Relaxed structures: amorphous Ag25Ga21Se54

A learned potential made each cell by melting and quenching, and DFT then relaxed it at 0 K.

A cell of the glass, with its volume free (Ag25Ga21Se54), relaxed in r2SCAN+rVV10:
100
Lattice="13.3667 0 0 0 13.3667 0 0 0 13.3667" pbc="T T T"
Se 5.303 3.486 0.418
Ga 5.586 9.081 0.427
Se 8.303 2.039 0.618
Se 12.122 1.488 0.849
Se 13.17 8.464 0.847
Se 1.898 5.758 0.955
Se 5.904 6.78 0.996
Ga 1.694 9.9 1.165
Se 1.443 12.281 1.241
Se 8.668 13.134 1.215
Ga 10.363 2.97 1.652
Ag 8.332 6.546 1.696
Se 9.326 9.126 1.677
Ga 3.466 4.224 1.894
Se 10.562 5.298 1.983
Ag 3.984 12.534 2.022
Ga 10.863 0.073 2.375
Se 2.88 1.969 2.456
Ag 13.212 5.426 2.532
Ag 0.29 2.539 2.617
Se 5.488 10.01 2.635
Ag 6.712 12.424 2.722
Ag 11.512 8.638 2.904
Ga 7.756 9.765 3.426
Se 11.64 11.445 3.355
Ga 0.61 11.867 3.443
Se 1.841 9.698 3.708
Se 7.113 3.671 3.79
Se 3.898 5.752 3.835
Ag 5.936 1.458 3.854
Se 10.514 1.952 3.91
Se 0.283 7.876 4.141
Se 7.985 7.573 4.512
Se 4.626 12.824 4.701
Ga 3.035 1.234 4.757
Se 0.157 4.03 4.798
Se 8.305 11.541 4.93
Se 0.775 0.351 5.05
Ag 11.551 5.667 4.977
Se 10.232 7.886 5.152
Ga 8.696 2.675 5.342
Ga 5.402 4.451 5.261
Ga 2.242 4.906 5.462
Ag 10.592 10.701 5.85
Se 3.643 2.98 6.344
Se 4.485 9.4 6.442
Ag 7.044 9.649 6.452
Se 9.959 4.225 6.717
Ag 0.072 7.586 6.713
Ag 6.386 12.455 6.744
Se 11.163 0.334 6.936
Se 12.986 10.417 6.94
Se 7.498 1.586 7.092
Se 6.203 5.726 7.123
Ga 0.11 12.726 7.265
Se 2.221 6.229 7.475
Ga 4.38 7.282 7.566
Ga 11.293 2.601 7.924
Se 9.343 7.042 7.86
Se 3.361 10.964 8.011
Se 0.053 3.581 8.36
Ga 9.157 0.399 8.457
Se 11.629 7.192 8.537
Se 8.617 9.228 8.494
Ag 10.944 10.342 8.661
Se 1.602 0.204 8.915
Ag 2.79 2.711 8.932
Ag 8.123 3.859 8.869
Ag 1.191 9.378 8.852
Ag 5.296 4.205 9.035
Se 7.732 11.979 9.126
Ag 4.943 12.69 9.223
Ga 12.602 5.323 9.789
Se 4.949 7.761 9.889
Se 5.482 1.879 10.104
Se 10.208 1.887 10.051
Ag 3.616 10.026 10.44
Ag 13.025 1.473 10.456
Ag 7.673 7.687 10.516
Se 11.882 11.945 10.562
Se 0.913 6.912 10.708
Se 4.109 5.764 10.868
Se 0.467 10.669 11.125
Ag 2.634 12.6 11.124
Se 8.041 5.172 11.26
Ag 7.824 2.236 11.357
Se 10.481 8.33 11.484
Ag 6.712 12.608 11.483
Se 1.994 2.749 11.575
Se 12.038 4.297 11.878
Ga 12.815 8.543 11.892
Se 7.077 9.913 12.091
Ga 4.242 1.992 12.186
Ga 1.004 4.855 12.326
Ga 5.956 5.417 12.407
Se 10.431 12.19 12.469
Ag 10.161 6.035 12.818
Ga 9.42 10.031 12.802
Se 4.534 13.061 12.83
Se 3.307 9.111 12.899

A cell of the glass, with its volume free (Ag25Ga21Se54), relaxed in r2SCAN+rVV10:
100
Lattice="13.3461 0 0 0 13.3461 0 0 0 13.3461" pbc="T T T"
Se 10.082 3.723 0.131
Se 1.157 0.713 0.243
Ga 8.48 9.304 0.246
Se 4.126 11.514 0.158
Ag 12.917 4.521 0.278
Ag 6.377 6.419 0.733
Se 6.321 3.884 0.848
Se 11.103 13.092 0.862
Se 9.188 7.159 1.048
Ga 11.591 7.388 1.234
Se 2.68 4.202 1.341
Ga 8.716 12.85 1.315
Ga 2.749 12.844 1.643
Ga 8.362 3.198 1.827
Se 2.627 8.444 1.935
Ga 0.798 9.914 1.967
Se 11.8 9.59 2.116
Se 8.095 10.709 2.139
Ag 5.482 11.058 2.315
Se 4.713 0.837 2.36
Ga 4.62 3.274 2.379
Ag 1.089 6.501 2.368
Se 12.114 5.503 2.669
Se 8.518 1.12 3.092
Ag 0.845 3.626 3.084
Se 1.402 11.808 3.334
Ag 12.021 12.632 3.433
Se 6.172 8.05 3.489
Ag 8.919 7.298 3.597
Se 8.987 4.531 3.734
Se 4.257 6.677 3.71
Se 12.865 1.651 4.136
Ag 2.811 9.617 4.471
Se 4.802 4.403 4.566
Se 10.447 10.878 4.585
Ag 10.467 2.429 4.675
Ag 6.79 0.032 5.019
Se 5.096 11.295 4.952
Ga 7.171 4.274 5.2
Ag 11.213 6.465 5.223
Se 13.141 8.213 5.221
Se 6.517 9.426 5.44
Se 3.057 0.902 5.61
Se 1.361 4.743 5.608
Ga 0.682 0.894 6.075
Se 8.869 7.705 6.154
Ga 12.018 10.058 6.242
Se 9.003 12.039 6.192
Se 6.829 2.31 6.523
Se 10.871 4.274 6.674
Ga 1.149 6.889 6.727
Se 3.256 8.078 6.74
Ag 3.08 11.688 6.686
Se 0.316 11.851 6.84
Ag 3.209 3.132 6.943
Se 7.479 5.893 6.969
Se 10.5 0.249 7.17
Ga 13.151 4.014 7.33
Ag 4.713 0.563 7.628
Ag 9.15 2.547 7.685
Ag 5.043 6.46 7.962
Se 0.189 1.855 8.235
Ag 10.335 6.429 8.153
Ag 8.394 10.417 8.308
Se 10.993 9.827 8.449
Ga 11.894 12.081 8.541
Se 2.877 9.753 8.604
Ag 6.693 3.658 8.758
Se 0.079 6.026 8.759
Se 6.759 12.751 8.811
Se 6.478 8.713 8.972
Se 3.807 4.413 9.072
Se 0.615 9.421 9.249
Ag 2.741 1.75 9.401
Ag 8.128 1.244 9.968
Se 3.023 12.478 10.002
Se 10.171 2.839 10.104
Ag 5.32 10.978 10.183
Ga 1.923 5.287 10.253
Ag 4.352 8.245 10.356
Se 9.744 6.839 10.623
Ga 7.364 7.275 10.712
Se 12.312 12.999 10.763
Ag 8.061 11.767 10.921
Se 6.723 4.91 11.003
Se 0.713 3.522 11.436
Ga 9.1 4.608 11.352
Ga 0.793 8.378 11.48
Ga 1.314 12.585 11.596
Se 4.442 2.03 11.732
Se 9.832 10.074 11.73
Se 2.733 6.998 11.8
Ag 10.707 1.488 12.255
Se 12.425 6.961 12.349
Se 6.378 8.531 12.618
Ga 11.59 11.398 12.588
Se 7.555 0.363 12.741
Ga 2.452 2.651 12.829
Se 0.589 10.518 12.805
Ga 5.215 0.355 13.28

A cell of the glass, with its volume free (Ag25Ga21Se54), relaxed in r2SCAN+rVV10:
100
Lattice="13.483 0 0 0 13.483 0 0 0 13.483" pbc="T T T"
Se 3.463 0.928 0.039
Ga 10.989 0.411 0.137
Ag 6.439 5.449 0.054
Ag 0.957 8.33 0.256
Ga 10.338 7.798 0.4
Se 6.863 11.78 0.383
Se 13.241 13.286 0.749
Ag 6.8 1.143 0.83
Ag 8.865 3.409 0.863
Se 11.944 9.378 1.151
Ga 7.032 9.566 1.285
Se 2.487 10.599 1.703
Se 4.881 8.62 1.903
Se 9.252 13.48 1.896
Se 6.583 3.495 1.954
Se 10.063 6.033 2.01
Ag 10.284 11.135 1.978
Ga 0.893 4.381 2.055
Ga 3.509 1.444 2.409
Se 5.889 6.491 2.391
Se 3.186 3.836 2.458
Se 0.706 6.798 2.601
Ga 13.277 0.857 2.841
Se 12.53 3.121 3.024
Ga 8.212 7.069 3.186
Se 5.564 0.558 3.345
Se 8.405 9.492 3.266
Ag 11.781 7.646 3.45
Ag 8.35 3.472 3.749
Ga 2.673 11.628 3.825
Se 1.87 0.475 3.97
Ag 5.753 9.865 4.146
Se 11.92 12.715 4.113
Ga 9.782 0.45 4.216
Ga 1.596 7.229 4.792
Se 4.807 12.2 4.816
Ag 3.152 4.519 4.996
Ag 12.967 4.394 5.137
Se 8.495 5.853 5.218
Se 3.887 6.951 5.192
Se 10.111 2.573 5.348
Se 1.63 9.924 5.322
Se 11.263 9.326 5.608
Se 8.223 12.95 5.736
Ag 10.983 6.41 5.88
Ag 9.086 10.556 6.287
Se 6.912 9.08 6.437
Se 12.573 12.986 6.437
Se 0.096 6.39 6.546
Ga 13.103 10.574 6.526
Se 3.089 2.527 6.603
Ag 1.608 0.325 6.811
Ga 8.791 1.41 7.023
Ag 3.266 8.662 7.11
Ag 8.29 7.119 7.378
Ag 1.174 4.016 7.451
Se 5.341 9.87 7.999
Se 5.623 5.574 8.055
Ag 10.759 8.606 8.088
Ag 12.972 1.67 8.192
Se 6.825 2.122 8.308
Ga 4.611 3.242 8.25
Se 3.039 12.137 8.307
Se 9.701 5.113 8.502
Se 10.299 1.309 8.894
Se 13.069 10.388 8.892
Ga 7.454 4.307 9.069
Se 2.483 7.343 9.242
Se 7.739 11.856 9.376
Se 12.978 4.397 9.483
Se 8.554 8.341 9.594
Se 3.984 0.341 9.69
Ga 1.134 12.038 9.779
Ag 1.503 2.732 10.098
Ga 4.245 5.852 10.075
Ga 0.563 6.365 10.322
Ag 5.998 8.804 10.289
Se 0.089 0.556 10.492
Se 12.281 8.119 10.495
Ag 10.599 3.291 10.599
Se 3.926 3.523 10.555
Ga 5.982 12.901 10.636
Ga 9.082 13.47 10.554
Ga 9.22 6.323 10.651
Se 7.828 4.561 11.478
Ag 3.089 8.781 11.495
Ag 8.439 10.442 11.566
Se 7.253 1.137 11.724
Se 1.678 10.869 11.841
Se 11.238 6.458 11.984
Se 5.016 7.091 11.956
Se 10.566 12.182 11.964
Ag 12.598 10.274 12.264
Se 5.171 11.148 12.305
Se 1.662 6.061 12.484
Ag 0.992 1.789 12.806
Se 8.151 8.304 13.024
Se 10.93 2.718 13.082
Se 0.168 4.28 13.236
Ga 3.115 12.074 13.426

A cell of the glass, with its volume free (Ag25Ga21Se54), relaxed in r2SCAN+rVV10:
100
Lattice="13.4524 0 0 0 13.4524 0 0 0 13.4524" pbc="T T T"
Ga 8.098 0.5 0.12
Se 3.324 0.441 0.217
Se 6.473 12.041 0.213
Ga 11.876 1.702 0.37
Ga 6.081 5.724 0.368
Se 10.815 3.848 0.748
Ag 6.467 9.377 0.824
Se 10.369 13.214 0.771
Ag 3.585 8.414 1.257
Se 3.985 5.763 1.544
Se 8.154 6.193 1.566
Ag 11.316 8.585 1.781
Se 4.863 12.82 1.791
Se 7.367 2.027 1.87
Ag 0.745 7.649 1.856
Ag 8.849 10.419 2.064
Ga 2.075 1.135 2.206
Ga 8.927 3.91 2.164
Se 13.316 2.012 2.319
Se 0.942 5.209 2.852
Ag 3.647 10.894 3.123
Se 5.569 8.859 3.224
Ag 12.495 13.165 3.177
Se 1.572 12.517 3.261
Se 11.986 10.579 3.426
Ga 3.23 4.763 3.641
Se 2.083 8.872 3.638
Se 3.397 2.352 3.814
Se 10.762 7.002 3.831
Ag 8.852 1.121 3.878
Ag 5.815 1.079 3.978
Ag 7.964 7.596 3.956
Se 8.03 11.77 4.037
Se 6.999 5.076 4.483
Se 9.055 3.873 4.618
Ga 12.87 5.815 4.591
Ga 0.273 9.706 4.94
Ga 6.231 10.39 5
Ga 10.279 11.526 4.981
Se 10.905 0.33 5.231
Ag 3.988 7.732 5.224
Ag 1.316 2.668 5.381
Se 12.289 3.648 5.358
Se 4.548 12.019 5.621
Ag 0.49 13.443 5.67
Ga 11.04 7.911 6.024
Se 3.683 5.188 6.073
Se 13.446 7.548 6.227
Se 6.533 1.975 6.348
Se 7.135 8.66 6.368
Ga 5.959 4.334 6.484
Se 0.508 11.119 6.849
Se 10.706 10.156 6.915
Ga 2.847 11.201 7.234
Se 3.333 8.835 7.621
Se 0.549 1.642 7.774
Ag 2.815 3.145 7.792
Ga 12.249 3.339 7.771
Se 9.873 6.824 7.81
Ga 8.439 10.104 7.781
Se 7.934 12.469 7.822
Se 4.872 1.288 7.864
Se 9.972 2.59 8.148
Se 6.626 4.875 8.746
Ga 9.041 4.674 8.806
Ag 1.297 7.731 9.035
Ag 5.578 12.249 8.957
Se 13.268 5.085 9.058
Se 5.014 9.379 9.223
Se 2.99 12.511 9.322
Ag 6.815 7.346 9.424
Ga 11.54 6.62 9.624
Se 3.275 6.175 9.924
Se 12.569 8.799 9.924
Se 8.654 9.163 9.991
Ag 5.723 2.565 10.057
Ga 8.695 12.568 10.113
Ag 1.084 0.697 10.239
Se 11.017 12.2 10.308
Ag 10.765 1.523 10.416
Se 3.037 2.791 10.545
Se 9.731 5.656 10.941
Ga 4.155 8.062 11.138
Se 7.308 10.827 11.078
Se 7.937 1.151 11.221
Ag 1.669 11.581 11.291
Se 12.902 2.081 11.745
Ag 13.401 4.694 11.773
Se 2.687 4.792 11.782
Ga 0.082 8.825 12.134
Ag 9.244 3.297 12.186
Se 6.595 3.938 12.399
Se 6.191 7.675 12.356
Se 2.566 9.231 12.459
Ga 11.039 11.449 12.578
Ag 4.718 2.342 12.835
Se 13.338 11.053 13.135
Se 12.827 6.873 13.291
Se 9.715 9.553 13.332
Ag 10.145 6.761 13.399

A cell of the glass, with its volume free (Ag25Ga21Se54), relaxed in r2SCAN+rVV10:
100
Lattice="13.3898 0 0 0 13.3898 0 0 0 13.3898" pbc="T T T"
Se 6.916 5.482 0.22
Se 0.022 2.218 0.43
Ag 4.34 5.571 0.361
Ga 12.434 6.671 0.374
Se 9.149 2.783 0.521
Se 10.022 7.166 0.471
Ga 7.319 12.198 0.458
Ga 3.552 10.761 0.717
Ga 12.879 10.487 1.04
Ag 2.152 0.758 1.41
Se 4.205 8.464 1.357
Ga 9.431 9.273 1.532
Ag 11.286 3.578 1.603
Se 1.569 11.595 1.897
Se 5.37 11.924 1.943
Se 6.286 2.016 1.978
Se 9.079 13.025 1.963
Ga 7.727 4.047 2.057
Ag 2.165 5.117 2.313
Se 12.93 5.445 2.332
Se 11.335 9.938 2.81
Se 4.102 1.954 2.915
Ga 5.822 9.726 2.859
Se 7.816 8.455 3.221
Se 4.624 5.639 3.365
Ag 0.583 1.512 3.713
Ag 12.006 7.547 3.676
Ga 3.549 7.747 3.716
Se 9.023 4.999 3.777
Se 11.416 2.011 3.884
Se 7.931 0.128 3.968
Ag 2.338 10.845 4.32
Ag 12.033 13.016 4.531
Se 1.3 7.64 4.559
Se 4.575 9.563 4.918
Se 4.283 0.611 4.997
Se 1.956 3.52 4.985
Se 2.088 13.307 5.241
Se 13.054 10.868 5.419
Se 9.367 12.238 5.422
Ga 4.128 4.515 5.466
Ga 8.338 8.615 5.692
Se 6.032 3.131 5.92
Ga 7.925 4.713 5.86
Ga 11.496 3.06 6.037
Ga 1.322 5.635 5.973
Se 10.552 7.727 6.069
Se 6.847 6.85 6.474
Ag 1.698 9.347 6.579
Se 7.901 10.774 6.673
Se 12.558 5.089 6.828
Se 12.413 1.107 7.228
Ag 1.612 1.944 7.221
Se 9.437 3.407 7.298
Ag 9.699 0.627 7.447
Se 3.277 5.693 7.407
Ag 5.156 12.338 7.437
Ag 4.109 8.106 7.585
Se 12.102 11.135 7.584
Ga 11.582 8.804 8.007
Se 7.129 0.497 8.05
Ag 10.277 5.917 8.144
Se 3.495 10.551 8.238
Ga 5.633 2.445 8.304
Se 3.75 0.993 8.427
Se 0.451 7.93 8.501
Ag 6.249 6.782 8.978
Ag 1.011 10.919 9.066
Ag 13.085 5.523 9.431
Ga 12.862 1.562 9.521
Se 1.126 3.288 9.745
Se 7.027 10.392 9.859
Se 10.049 13.004 9.904
Se 6.125 3.987 9.966
Se 8.647 6.173 10.118
Se 10.579 9.276 10.188
Ga 7.509 12.704 10.165
Ga 4.701 10.035 10.335
Ag 2.103 6.989 10.441
Se 0.667 13.162 10.648
Ag 12.076 11.317 10.727
Se 4.673 7.688 10.819
Ag 4.124 0.16 10.863
Ag 3.92 4.778 10.95
Ag 13.356 8.793 10.909
Se 10.782 1.647 10.95
Ga 10.29 7.202 11.419
Se 11.874 5.369 11.721
Se 3.208 11.189 11.817
Ag 8.854 4.434 12.008
Se 6.717 0.378 12.102
Ga 1.641 3.135 12.16
Ga 12.537 0.478 12.438
Ag 5.694 3.267 12.678
Se 2.005 5.45 12.699
Se 3.499 1.819 12.781
Ag 6.376 8.135 12.823
Se 8.149 10.068 13.065
Se 11.379 12.021 13.314
Se 0.507 8.575 13.37

A cell of the glass, with its volume free (Ag25Ga21Se54), relaxed in r2SCAN+rVV10:
100
Lattice="13.4066 0 0 0 13.4066 0 0 0 13.4066" pbc="T T T"
Ag 4.56 10.556 0.001
Ga 13.183 7.815 0.197
Se 9.694 5.184 0.687
Se 11.023 8.624 0.705
Ag 1.655 11.519 0.651
Ga 8.062 10.987 0.935
Se 6.746 2.736 1.006
Ga 2.794 7.95 1.006
Se 2.716 0.352 1.133
Se 1.746 4.032 1.179
Ag 4.451 4.004 1.269
Se 7.59 8.55 1.286
Se 6.141 12.436 1.387
Se 12.157 1.267 1.61
Ga 11.445 10.78 1.64
Ga 1.087 1.892 1.971
Ag 10.865 3.427 2.154
Se 4.09 9.415 2.328
Se 0.816 7.556 2.368
Ag 9.561 7.236 2.454
Se 9.541 11.841 2.561
Se 13.398 11.291 3.04
Ga 1.164 5.292 3.121
Ga 5.949 8.074 3.065
Se 6.379 5.687 3.475
Ga 12.589 0.133 3.718
Se 4.645 2.417 3.802
Se 12.403 4.682 4.14
Se 3.263 12.02 4.199
Se 11.316 6.81 4.263
Se 0.955 1.745 4.402
Se 9.105 3.105 4.428
Ag 8.438 10.365 4.428
Ag 7.005 1.643 4.617
Ag 8.806 5.829 4.83
Ga 4.687 4.54 4.898
Ga 3.224 0.832 4.964
Se 2.655 5.782 4.983
Se 6.286 9.083 5.243
Se 7.082 12.577 5.349
Se 10.776 13.325 5.261
Ga 13.064 10.453 5.486
Ga 5.085 11.24 5.496
Se 1.252 8.809 5.807
Se 10.751 9.986 5.762
Se 10.755 2.133 5.9
Ag 0.644 4.623 6.363
Ag 7.753 3.772 6.675
Se 0.398 12.562 6.705
Ag 10.688 7.572 6.816
Se 3.948 0.937 7.304
Ag 8.198 9.339 7.345
Se 5.321 4.446 7.398
Se 8.187 6.768 7.378
Ag 6.683 0.279 7.528
Se 3.956 10.496 7.616
Se 1.464 2.652 7.89
Ga 2.533 12.42 7.885
Se 12.557 6.217 8.046
Ga 0.708 8.127 8.011
Ag 5.483 6.998 8.102
Ag 10.803 10.24 8.368
Se 9.804 3.786 8.463
Ag 2.567 4.871 8.523
Se 7.759 11.422 8.724
Ga 12.863 13.37 8.851
Se 2.833 7.381 8.966
Se 12.899 2.49 9.137
Ga 5.559 10.746 9.444
Se 10.581 13.09 9.379
Ga 8.826 5.734 9.479
Ga 9.342 1.817 9.746
Ga 5.78 3.444 9.683
Se 12.913 9.486 9.689
Se 6.929 1.331 9.808
Se 1.341 12.445 10.073
Ag 3.633 0.69 10.226
Ga 12.094 7.273 10.194
Se 6.143 8.525 10.182
Ag 8.698 9.505 10.301
Se 3.671 3.275 10.749
Se 6.993 5.115 11.025
Se 9.849 7.279 11.007
Ag 2.479 5.886 11.212
Ag 3.603 8.658 11.205
Se 4.853 12.009 11.295
Se 0.088 2.563 11.47
Se 13.288 6.055 11.963
Se 9.748 2.179 12.091
Ag 1.563 0.456 12.243
Ag 12.066 0.537 12.236
Se 9.144 11.461 12.169
Ag 11.54 4.143 12.5
Se 11.489 11.514 12.639
Ag 6.006 8.033 12.715
Ag 4.044 1.847 12.839
Ga 8.181 3.859 12.814
Se 1.524 9.356 12.774
Se 6.48 0.658 13.104
Se 4.079 6.317 13.278
